Relaxed structures from a DFT study of Zn substituting for Ti at the (011) twin boundary in C54 TiSi2

They can include metastable forms and reference structures, such as a clean host or a free molecule. Learned potentials proposed many of the starting structures, and made any amorphous part.

A bicrystal and its third vector (Si128Ti63Zn), relaxed in r2SCAN:
192
Lattice="9.5577 5.9227 0 -9.5577 5.9227 0 0 0 23.9093" pbc="T T T"
Ti -0.639 1.707 0
Ti -4.142 4.669 0
Ti 0.638 4.67 0
Ti 5.414 4.67 0
Ti -5.417 7.631 0
Ti -0.641 7.631 0
Ti 4.14 7.63 0
Ti 0.639 10.591 0
Si -3.003 2.645 1.153
Si 1.778 2.645 1.154
Si -6.557 5.607 1.154
Si -1.779 5.607 1.153
Si 2.999 5.607 1.154
Si 7.779 5.609 1.154
Si -3.002 8.57 1.153
Si 1.778 8.569 1.154
Si 0.605 0.646 1.992
Si -5.385 3.607 1.991
Si -0.605 3.607 1.991
Si 4.174 3.607 1.991
Si -4.174 6.569 1.989
Si 0.604 6.57 1.994
Si 5.381 6.569 1.993
Si -0.606 9.53 1.992
Ti -1.779 1.571 3.026
Ti -3.002 4.534 3.026
Ti 1.777 4.534 3.029
Ti 6.557 4.534 3.027
Ti -6.555 7.494 3.025
Ti -1.778 7.493 3.024
Ti 2.999 7.493 3.029
Ti 1.777 10.456 3.027
Si 0.591 2.502 3.975
Si -5.365 5.466 3.976
Si -0.59 5.469 3.979
Si 4.19 5.465 3.98
Si -4.188 8.429 3.979
Si 0.586 8.425 3.98
Si 5.364 8.43 3.979
Si -0.591 11.389 3.976
Si -1.789 3.515 5.014
Si 2.995 3.516 5.018
Si -7.769 6.476 5.013
Si -2.99 6.478 5.019
Si 1.785 6.481 5.024
Si 6.561 6.475 5.017
Si -1.785 9.439 5.022
Si 2.994 9.442 5.019
Ti -0.597 1.479 5.971
Ti -4.183 4.438 5.976
Ti 0.599 4.433 5.966
Ti 5.377 4.435 5.979
Ti -5.371 7.398 5.976
Ti -0.596 7.4 5.993
Ti 4.176 7.399 5.977
Ti 0.599 10.363 5.968
Si -2.995 2.398 6.923
Si 1.791 2.396 6.925
Si -6.565 5.358 6.922
Si -1.787 5.355 6.924
Si 2.993 5.353 6.927
Si 7.766 5.361 6.924
Si -2.985 8.319 6.934
Si 1.787 8.323 6.929
Si 0.598 0.451 7.955
Si -5.372 3.414 7.976
Si -0.586 3.397 7.956
Si 4.19 3.409 7.97
Si -4.185 6.368 7.974
Si 0.596 6.382 7.997
Si 5.368 6.372 7.976
Si -0.589 9.348 7.975
Ti -1.787 1.382 8.917
Ti -2.995 4.334 8.923
Ti 1.779 4.33 8.915
Ti 6.572 4.341 8.932
Ti -6.558 7.304 8.921
Ti -1.774 7.287 8.927
Ti 2.988 7.308 8.944
Ti 1.778 10.271 8.919
Si -0.595 5.168 9.862
Si 0.574 8.223 9.911
Si -0.589 11.21 9.928
Si 0.605 2.294 9.959
Si -5.391 5.26 9.952
Si 4.191 5.256 9.956
Si -4.168 8.247 9.962
Si 5.387 8.215 9.957
Si -1.794 3.247 10.808
Si 2.992 3.263 10.801
Si -7.77 6.226 10.799
Si -3.102 6.213 10.766
Si 1.858 6.155 10.795
Si 6.573 6.215 10.802
Si -1.688 9.237 10.807
Si 2.989 9.192 10.806
Ti -0.625 1.233 11.955
Ti -4.134 4.194 11.955
Ti 0.635 4.17 11.955
Ti 5.436 4.172 11.955
Zn -0.703 6.763 11.955
Ti -5.397 7.182 11.956
Ti 4.145 7.166 11.955
Ti 0.618 10.152 11.954
Si -1.793 3.248 13.102
Si 2.993 3.265 13.109
Si -7.771 6.224 13.111
Si -3.102 6.212 13.145
Si 1.856 6.156 13.115
Si 6.573 6.215 13.109
Si -1.688 9.238 13.105
Si 2.99 9.193 13.104
Si -4.168 8.248 13.948
Si 0.605 2.294 13.952
Si -5.391 5.26 13.957
Si 4.189 5.257 13.953
Si 0.575 8.223 13.998
Si 5.387 8.215 13.954
Si -0.59 11.212 13.98
Si -0.596 5.169 14.05
Ti -1.787 1.383 14.991
Ti -2.996 4.333 14.988
Ti 1.779 4.33 14.995
Ti 6.572 4.342 14.978
Ti -6.558 7.305 14.987
Ti -1.774 7.287 14.982
Ti 2.987 7.309 14.964
Ti 1.777 10.27 14.992
Si -5.373 3.414 15.933
Si 4.189 3.407 15.94
Si -4.186 6.366 15.937
Si 0.597 6.383 15.913
Si 5.368 6.372 15.934
Si -0.59 9.347 15.935
Si 0.598 0.45 15.956
Si -0.587 3.396 15.952
Si -2.995 2.399 16.986
Si 1.79 2.397 16.984
Si -6.565 5.358 16.988
Si -1.787 5.354 16.986
Si 2.992 5.353 16.984
Si 7.765 5.36 16.986
Si -2.986 8.321 16.975
Si 1.785 8.324 16.98
Ti -0.598 1.477 17.94
Ti -4.182 4.439 17.932
Ti 0.599 4.435 17.941
Ti 5.376 4.437 17.929
Ti -5.372 7.397 17.934
Ti -0.597 7.399 17.918
Ti 4.176 7.398 17.934
Ti 0.598 10.365 17.94
Si -1.789 3.514 18.896
Si 2.995 3.516 18.891
Si -7.769 6.478 18.895
Si -2.99 6.479 18.89
Si 1.785 6.482 18.884
Si 6.56 6.475 18.892
Si -1.787 9.439 18.888
Si 2.994 9.443 18.89
Si 0.592 2.503 19.934
Si -5.365 5.467 19.932
Si -0.59 5.47 19.928
Si 4.19 5.466 19.929
Si -4.189 8.43 19.93
Si 0.585 8.427 19.929
Si 5.364 8.431 19.931
Si -0.59 11.388 19.933
Ti -1.779 1.571 20.882
Ti -3.002 4.533 20.885
Ti 1.777 4.533 20.882
Ti 6.556 4.533 20.884
Ti -6.555 7.495 20.883
Ti -1.778 7.494 20.884
Ti 2.999 7.494 20.88
Ti 1.777 10.455 20.883
Si 0.605 0.646 21.917
Si -5.385 3.607 21.918
Si -0.605 3.607 21.918
Si 4.174 3.607 21.917
Si -4.174 6.569 21.919
Si 0.604 6.57 21.915
Si 5.381 6.569 21.915
Si -0.606 9.53 21.917
Si -3.003 2.645 22.755
Si 1.778 2.645 22.755
Si -6.557 5.607 22.755
Si -1.779 5.607 22.755
Si 2.999 5.607 22.755
Si 7.779 5.609 22.755
Si -3.002 8.57 22.756
Si 1.778 8.569 22.755

A bicrystal and its third vector (Si32Ti15Zn), relaxed in r2SCAN:
48
Lattice="4.7789 0 0 0 5.9227 0 0.0001 0.0001 23.9096" pbc="T T T"
Ti 4.138 1.71 0
Ti 0.636 4.672 0
Si 1.776 2.65 1.154
Si 2.999 5.61 1.154
Si 0.604 0.65 1.99
Si 4.172 3.608 1.99
Ti 3 1.576 3.026
Ti 1.776 4.539 3.029
Si 0.585 2.511 3.976
Si 4.19 5.474 3.978
Si 1.784 0.563 5.018
Si 2.996 3.522 5.016
Ti 4.18 1.482 5.982
Ti 0.602 4.442 5.967
Si 1.793 2.403 6.929
Si 2.992 5.356 6.912
Si 0.602 0.465 7.985
Si 4.191 3.416 7.967
Ti 2.981 1.377 8.946
Ti 1.793 4.322 8.91
Si 4.19 5.187 9.837
Si 0.587 2.3 9.931
Si 1.749 0.202 10.755
Si 3.049 3.291 10.812
Zn 4.102 0.917 11.956
Ti 0.653 4.148 11.955
Si 3.049 3.292 13.098
Si 1.749 0.202 13.156
Si 0.587 2.3 13.98
Si 4.19 5.187 14.074
Ti 2.982 1.377 14.964
Ti 1.793 4.322 15
Si 0.602 0.465 15.925
Si 4.191 3.416 15.943
Si 1.793 2.403 16.981
Si 2.992 5.356 16.999
Ti 4.18 1.482 17.928
Ti 0.603 4.442 17.943
Si 1.784 0.563 18.893
Si 2.996 3.522 18.894
Si 0.585 2.511 19.934
Si 4.191 5.474 19.932
Ti 3 1.576 20.884
Ti 1.776 4.539 20.882
Si 0.604 0.651 21.92
Si 4.173 3.609 21.921
Si 1.776 2.65 22.756
Si 2.999 5.611 22.756
